Relaxed structures: amorphous Al76Lu16Zr8 oxynitride with 50% N

A learned potential made each cell by melting and quenching, and DFT then relaxed it at 0 K.

A cell of the glass, with its volume free (Al34Lu7N27O27Zr3), relaxed in r2SCAN+rVV10:
98
Lattice="10.4425 0 0 0 10.4425 0 0 0 10.4425" pbc="T T T"
Al 1.95 2.41 0.016
Al 0.987 7.304 0.038
O 7.233 1.305 0.15
O 4.402 0.107 0.283
O 1.601 5.589 0.408
N 0.111 2.458 0.554
Al 5.645 5.424 0.731
Al 6.365 7.913 0.659
O 6.197 3.59 1.239
Lu 8.897 4.168 1.175
N 7.184 6.319 1.242
O 2.637 3.085 1.533
N 1.914 0.02 1.669
Al 2.691 4.931 1.656
Al 0.329 1.067 1.831
N 9.25 10.299 1.778
O 0.724 7.56 1.881
N 4.34 5.541 2.071
Zr 7.515 1.252 2.211
N 5.596 8.61 2.231
Lu 4.19 10.332 2.463
O 9.387 5.551 2.647
Al 4.363 7.249 2.744
Al 1.486 8.963 2.657
N 8.35 2.899 2.792
Al 7.791 6.237 2.963
N 5.705 1.247 3.074
Al 1.905 3.066 3.161
Al 0.42 6.225 3.156
Lu 5.477 3.547 3.31
N 1.732 4.977 3.277
O 3.039 8.354 3.261
Al 9.129 9.496 3.52
N 0.633 1.821 3.596
N 8.128 7.92 3.866
Al 6.386 8.444 3.905
Al 9.337 2.252 4.148
N 3.364 3.098 4.232
N 0.479 9.479 4.178
N 6.91 5.097 4.306
N 8.288 0.537 4.375
O 5.064 7.309 4.433
Al 6.436 0.769 4.747
O 10.379 6.834 4.735
Al 1.367 0.557 4.784
Al 2.747 4.702 4.861
O 3.165 0.279 4.978
O 5.818 9.604 5.126
Al 3.906 1.918 5.468
Al 5.729 5.963 5.494
N 5.678 2.098 5.636
Al 8.645 7.072 5.571
Al 0.484 8.25 5.551
Al 7.799 4.237 5.734
Zr 3.912 8.713 5.747
N 9.173 2.92 5.836
N 3.97 5.567 5.983
O 1.44 5.002 6.145
O 6.925 7.1 6.188
O 9.03 5.472 6.48
N 2.017 8.113 6.493
Lu 9.098 0.613 6.555
O 0.952 0.795 6.553
Al 10.324 4.209 6.632
Al 2.468 6.344 6.788
N 9.49 8.454 6.83
O 3.21 2.493 6.973
N 6.575 4.14 7.115
Al 6.413 2.189 7.261
O 7.158 0.502 7.38
N 4.565 8.482 7.616
Lu 6.733 8.632 7.662
Al 1.753 2.018 7.785
Lu 4.323 4.173 7.914
N 0.543 3.445 8.187
Lu 1.111 9.499 8.198
Al 9.452 7.27 8.353
Al 7.358 5.028 8.55
O 2.968 5.995 8.456
O 9.554 0.839 8.741
O 7.828 6.738 8.661
O 5.589 2.014 8.884
O 0.365 6.292 8.888
Al 3.793 7.576 9.09
N 1.988 0.907 9.245
Al 1.54 4.897 9.152
Al 9.751 2.597 9.296
O 2.797 3.626 9.457
N 8.251 3.667 9.479
O 5.783 4.691 9.514
O 10.018 8.491 9.673
Al 5.861 0.399 9.804
N 2.322 8.445 9.801
N 6.921 9.26 9.866
Al 6.586 3.032 10.054
O 5.01 7.084 10.247
Zr 8.777 10.069 10.215
Al 2.683 10.151 10.435

A cell of the glass, with its volume free (Al35Lu8N29O29Zr4), relaxed in r2SCAN+rVV10:
105
Lattice="10.8633 0 0 0 10.8633 0 0 0 10.8633" pbc="T T T"
N 1.977 1.959 0.037
Al 9.536 9.967 0.093
N 5.619 1.179 0.163
O 0.426 10.22 0.198
Al 4.993 10.272 0.221
N 9.509 3.388 0.33
Zr 5.141 5.824 0.333
Lu 7.945 1.734 0.524
N 4.441 3.732 0.696
N 1.452 4.797 0.655
Al 1.713 0.359 0.871
N 1.061 7.594 0.883
Al 2.627 3.402 0.989
O 9.548 5.979 1.118
Al 2.368 6.376 1.186
Al 10.612 4.533 1.295
N 6.659 6.736 1.319
O 9.103 0.292 1.421
Al 5.242 2.267 1.583
N 8.874 8.613 1.618
O 5.403 9.376 1.834
Al 10.331 7.45 1.881
Lu 7.659 4.776 2.079
O 6.933 2.64 2.2
N 3.854 6.556 2.205
Al 7.07 8.208 2.376
O 1.566 0.4 2.605
O 2.59 2.908 2.765
Al 8.927 10.073 2.801
Al 4.509 8.187 2.854
O 10.817 4.41 3.039
N 4.763 1.283 3.057
Al 2.98 1.245 3.391
O 7.271 9.896 3.473
Al 4.79 5.845 3.627
O 10.607 7.187 3.647
Al 5.528 10.519 3.608
N 6.015 4.548 3.826
N 6.095 7.336 3.812
O 8.559 5.609 3.872
Al 0.441 0.576 4.1
N 4.18 9.363 4.207
Zr 6.144 2.558 4.32
Al 10.274 5.519 4.32
N 9.952 10.249 4.289
Lu 1.394 3.489 4.364
O 10.657 2.149 4.508
Al 7.059 5.878 4.688
N 2.096 0.837 5.03
O 7.95 2.221 4.969
O 1.248 5.542 5.116
O 5.954 0.388 5.23
O 4.006 6.239 5.155
Lu 10.699 8.496 5.346
Al 2.943 9.985 5.364
Al 9.476 2.713 5.723
Al 2.441 6.661 5.719
Lu 5.391 8.06 5.799
N 1.96 8.487 5.893
Lu 7.971 10.73 5.893
O 4.907 2.625 6.009
N 10.068 4.482 6.06
N 7.205 6.045 6.447
O 2.268 3.348 6.561
Al 5.173 0.952 6.833
O 3.693 10.794 6.785
Al 2.407 1.365 6.873
Al 0.972 4.737 6.963
Al 8.972 5.714 7.049
O 10.058 7.139 7.018
N 9.394 1.524 7.098
O 6.818 8.998 7.059
O 10.06 9.713 7.183
Al 4.003 3.513 7.253
N 2.242 6.119 7.545
O 6.726 0.705 7.598
Al 2.423 8.203 7.684
N 4.248 7.982 7.794
Al 10.486 0.367 7.942
Al 6.651 5.599 8.113
N 1.297 0.951 8.297
N 3.971 1.942 8.348
N 4.974 4.704 8.283
Al 10.257 8.364 8.3
Al 8.107 1.39 8.369
Al 3.949 6.264 8.468
Al 5.856 8.578 8.546
O 0.586 4.366 8.683
N 8.471 5.534 8.824
N 1.121 8.256 8.96
N 7.444 2.689 9.332
O 6.163 6.891 9.304
Al 2.785 0.952 9.49
O 9.339 0.527 9.551
Zr 1.332 6.098 9.619
Zr 5.419 2.835 9.724
O 9.272 8.672 9.713
Lu 0.23 2.569 9.752
Al 8.331 4.134 9.927
O 6.056 9.442 10.001
N 3.264 6.403 10.23
Lu 8.068 7.091 10.534
Al 1.614 8.942 10.597
N 3.063 10.257 10.724
O 6.829 4.561 10.857

A cell of the glass, with its volume free (Al35Lu7N28O29Zr4), relaxed in r2SCAN+rVV10:
103
Lattice="10.7605 0 0 0 10.7605 0 0 0 10.7605" pbc="T T T"
N 10.741 9.647 0.045
Zr 7.909 6.382 0.336
O 9.812 5.918 0.52
Lu 5.789 1.067 0.682
O 5.791 5.375 0.703
Lu 8.707 9.449 0.756
O 2.833 5.1 0.884
O 0.973 0.991 1.347
N 3.618 10.559 1.275
Al 2.723 1.434 1.459
Al 8.386 3.373 1.654
Al 5.692 8.262 1.691
Lu 1.46 9.315 1.67
N 10.234 3.664 1.758
N 7.478 7.737 1.915
N 7.678 1.82 2.229
O 4.492 6.939 2.177
O 7.531 4.786 2.404
Al 0.559 2.46 2.465
Al 5.649 5.458 2.469
Al 2.729 4.677 2.609
N 2.345 2.761 2.695
O 0.041 8.035 2.696
O 9.221 10.211 2.667
Lu 10.454 5.773 2.761
N 4.961 1.32 3.081
Al 4.168 10.418 3.128
N 4.433 4.389 3.342
Al 8.88 0.971 3.443
N 5.394 9.002 3.425
Al 3.886 2.654 3.649
N 1.607 5.594 3.646
O 2.369 10.484 3.634
Al 6.592 1.861 3.743
O 10.563 1.575 3.757
Al 7.066 7.95 3.754
Al 9.833 9.018 3.794
Al 4.566 7.379 4.015
Al 7.576 4.909 4.166
N 6.188 6.277 4.2
Al 0.987 0.454 4.554
N 6.725 3.414 4.845
N 9.248 5.249 4.762
N 8.446 8.342 4.819
N 7.746 0.919 4.91
Al 5.172 4.377 5.045
N 10.581 10.003 5.125
Al 1.843 6.413 5.227
O 4.028 2.785 5.444
N 3.431 7.421 5.421
Al 9.257 6.922 5.567
O 0.282 7.261 5.687
O 1.549 1.313 5.952
Al 7.443 2.244 6.214
Al 3.235 1.434 6.328
Al 0.423 8.903 6.38
Lu 8.468 10.112 6.36
Al 9.236 4.646 6.538
O 4.104 10.523 6.468
Al 3.535 8.731 6.744
O 5.249 5.089 6.76
O 2.103 5.62 6.883
O 7.785 3.816 7.245
N 8.576 6.331 7.194
O 6.094 1.672 7.305
O 10.67 4.073 7.309
O 1.909 9.103 7.282
O 8.878 1.472 7.353
Al 3.752 6.052 7.434
Al 6.987 5.454 7.524
Al 5.373 0.09 7.727
Lu 0.302 1.96 7.746
O 6.66 9.639 7.738
N 10.002 9.095 7.79
N 3.061 2.273 7.937
Zr 4.752 3.294 8.148
O 4.095 7.644 8.092
Al 0.915 5.29 8.179
Al 9.289 7.51 8.44
O 0.245 6.836 8.771
N 3.656 4.93 9.007
O 1.415 0.388 9.196
O 6.5 5.588 9.156
Zr 0.904 8.863 9.152
N 4.449 0.03 9.314
Al 3.029 1.135 9.309
Zr 8.076 1.887 9.317
Al 6.778 9.185 9.484
O 0.921 4.314 9.699
N 10.068 2.088 9.829
N 8.166 7.953 9.813
N 5.785 2.647 9.855
N 7.46 0.103 10.266
Al 2.587 4.065 10.264
Al 6.448 4.232 10.301
Al 0.215 0.695 10.526
Lu 4.126 6.587 10.47
Al 3.963 9.545 10.518
N 8.205 3.866 10.584
O 2.542 8.384 10.578
O 2.913 2.325 10.675
Al 10.127 4.027 10.682
N 5.45 8.502 10.679

A cell of the glass, with its volume free (Al34Lu7N27O27Zr3), relaxed in r2SCAN+rVV10:
98
Lattice="10.4697 0 0 0 10.4697 0 0 0 10.4697" pbc="T T T"
Al 5.623 10.374 0.025
Al 9.012 2.364 0.123
Al 10.107 4.868 0.303
O 7.198 9.656 0.319
O 5.633 4.082 0.385
N 8.453 4.059 0.757
O 3.979 6.475 0.86
Al 1.831 2.909 1.039
N 5.114 1.401 1.103
O 4.602 9.332 1.15
Zr 0.662 10.191 1.096
O 2.27 1.17 1.345
N 9.438 1.121 1.431
N 0.455 5.883 1.612
Al 0.032 7.655 1.602
N 1.767 8.487 1.861
Al 3.81 0.374 1.975
Al 5.187 3.023 1.982
Zr 5.592 7.323 2.007
Lu 7.806 10.206 2.274
Lu 2.632 6.03 2.499
N 1.003 3.299 2.645
N 3.824 4.096 2.806
O 6.226 5.626 2.793
N 9.555 8.821 2.765
Al 10.293 1.939 2.869
Lu 7.875 4.223 2.88
O 6.986 8.239 3.034
Al 0.158 5.018 3.211
O 0.647 0.456 3.409
N 6.205 3.07 3.632
O 9.05 5.89 3.644
N 4.003 7.414 3.602
Al 2.581 8.679 3.556
Al 8.478 7.616 3.741
N 3.545 10.281 3.73
Al 2.4 3.634 3.878
O 6.635 0.308 3.984
O 9.229 2.797 4.013
Al 5.226 4.647 4.003
N 1.517 5.206 4.409
Al 10.173 9.671 4.385
Al 5.137 10.134 4.731
Al 6.546 1.812 4.969
N 1.177 8.62 4.988
Lu 2.076 0.641 5.227
O 2.797 2.66 5.272
Al 4.609 7.157 5.403
N 8.685 8.462 5.404
N 5.244 5.443 5.6
O 10.215 0.624 5.714
O 4.972 1.176 5.73
Al 9.432 2.315 5.72
Al 10.185 7.672 6.021
N 5.491 8.853 6.044
Al 0.88 4.856 6.055
N 7.799 1.812 6.365
O 9.988 6.001 6.382
O 3.179 7.181 6.532
Al 4.035 2.446 6.603
Al 7.232 8.306 6.637
Al 2.014 8.471 6.661
N 10.285 3.504 6.828
N 2.854 9.975 7.088
O 2.124 4.764 7.312
Al 5.882 5.006 7.297
O 6.699 6.829 7.412
O 0.424 8.261 7.538
N 5.405 3.154 7.56
Al 4.642 9.664 7.594
Lu 9.027 0.341 7.73
Al 9.241 4.936 7.694
Al 7.181 2.727 7.848
Al 3.101 6.07 7.9
N 2.817 2.038 7.992
O 7.944 8.986 8.214
N 7.551 4.498 8.274
Al 1.979 0.443 8.405
O 0.357 1.143 8.545
Zr 1.255 3.25 8.515
N 4.671 5.653 8.695
O 5.197 0.418 8.847
Al 5.813 7.073 8.923
O 4.761 8.471 8.942
O 2.111 7.015 9.04
N 10.202 5.541 9.109
Al 0.338 7.262 9.075
O 8.103 1.798 9.159
Lu 4.472 2.413 9.432
O 1.933 9.986 9.895
Al 8.109 8.333 9.955
Al 7.219 4.943 10.128
N 2.808 3.798 10.259
Al 4.153 5.027 10.338
O 0.273 3.094 10.427
N 6.934 6.855 10.395
Lu 3.085 8.297 10.393
N 9.962 8.349 10.395

A cell of the glass, with its volume free (Al34Lu7N27O27Zr3), relaxed in r2SCAN+rVV10:
98
Lattice="10.4183 0 0 0 10.4183 0 0 0 10.4183" pbc="T T T"
Al 1.714 3.065 0.009
O 5.262 2.329 0.114
Zr 0.852 7.745 0.22
Lu 6.242 0.278 0.591
Lu 9.981 1.345 0.927
O 7.776 1.818 0.931
N 8.735 5.648 0.889
N 2.251 6.469 1.075
Al 4.526 3.518 1.243
N 1.886 9.195 1.207
O 4.267 10.086 1.229
Al 10.073 4.325 1.341
N 5.63 7.038 1.271
Al 6.902 5.69 1.541
N 7.585 9.148 1.615
O 1.372 3.362 1.713
O 6.138 4.11 1.726
Lu 3.751 7.904 2.077
O 10.063 8.023 2.277
O 9.31 3.156 2.435
O 3.79 2.535 2.503
Al 9.185 6.456 2.566
Al 6.566 7.971 2.734
Al 1.763 6.028 2.812
Al 8.898 9.397 2.815
N 10.212 0.208 2.878
Lu 7.328 2.668 2.907
Al 1.126 9.24 2.877
N 0.107 5.321 3.024
Al 2.441 3.476 3.143
Lu 3.922 0.551 3.169
O 6.148 0.92 3.194
N 7.44 6.342 3.288
N 3.237 5.135 3.391
O 1.877 7.619 3.703
N 5.147 8.588 3.922
Al 10.093 3.747 3.969
N 2.055 10.23 4.155
N 8.089 9.103 4.408
N 1.249 2.855 4.455
O 9.058 2.163 4.616
Zr 0.366 0.939 4.779
Zr 6.423 10.143 4.854
Al 6.872 5.802 5.008
Al 3.739 5.271 5.145
O 6.838 3.934 5.156
O 4.356 0.662 5.307
O 9.368 4.434 5.489
Al 1.7 7.342 5.496
O 3.665 3.567 5.612
Al 4.771 7.985 5.753
Al 2.856 10.183 5.812
Al 8.211 3.015 5.884
N 5.226 6.154 5.938
O 10.375 7.462 5.902
Al 8.828 8.449 5.925
O 7.135 1.391 6.041
Al 1.936 3.651 5.955
N 2.013 5.583 6.075
O 7.971 6.785 6.106
Lu 5.198 2.416 6.358
Al 9.484 5.929 6.389
N 3.011 8.382 6.386
O 1.556 0.676 6.64
O 5.682 9.271 6.715
N 9.185 9.879 7.036
Al 8.003 0.779 7.561
O 8.694 2.599 7.636
N 1.419 3.342 7.711
Al 1.312 5.326 7.783
N 3.97 1.458 7.919
Al 5.524 5.637 7.878
Al 2.126 1.551 8.083
O 5.418 3.823 8.083
N 9.864 5.321 8.06
Al 5.204 10.321 8.196
Al 2.994 8.064 8.282
Al 10.086 3.504 8.37
Al 10.081 9.31 8.541
N 6.641 0.995 8.748
O 1.859 6.51 8.932
N 4.346 6.754 8.868
O 1.395 8.95 8.888
Al 4.311 2.812 9.102
N 6.927 5.817 9.114
O 3.873 9.462 9.098
Al 8.721 6.103 9.417
N 9.405 7.805 9.488
Lu 7.201 3.011 9.623
O 6.562 8.874 9.582
Al 5.865 7.25 9.849
N 1.885 1.311 9.927
O 9.316 10.327 9.868
Al 3.173 5.83 10.028
N 10.218 3.332 10.161
N 3.353 4.009 10.206
Al 8.211 8.901 10.306
Al 2.828 10.217 10.417
